Relaxed crystal structures

Rh2Sn5 (C2/c), relaxed in r2SCAN:
{"group": "C2/c", "cell": {"a": 13.922, "b": 6.748, "c": 6.596, "beta": 103.31}, "sites": [["Rh", "8f", 0.1102, 0.2349, 0.0996], ["Sn", "4e", 0, 0.9445, 0.25], ["Sn", "8f", 0.0894, 0.3863, 0.464], ["Sn", "8f", 0.209, 0.1156, 0.783]]}

RhSn (Pnma), relaxed in r2SCAN:
{"group": "Pnma", "cell": {"a": 5.819, "b": 3.908, "c": 6.598}, "sites": [["Rh", "4c", 0.0077, 0.25, 0.2192], ["Sn", "4c", 0.2116, 0.25, 0.5874]]}

RhSn4 (I41/acd), relaxed in r2SCAN:
{"group": "I4_1/acd", "origin": 2, "cell": {"a": 6.326, "c": 23.205}, "sites": [["Rh", "8b", 0, 0.25, 0.125], ["Sn", "32g", 0.1793, 0.0716, 0.4383]]}
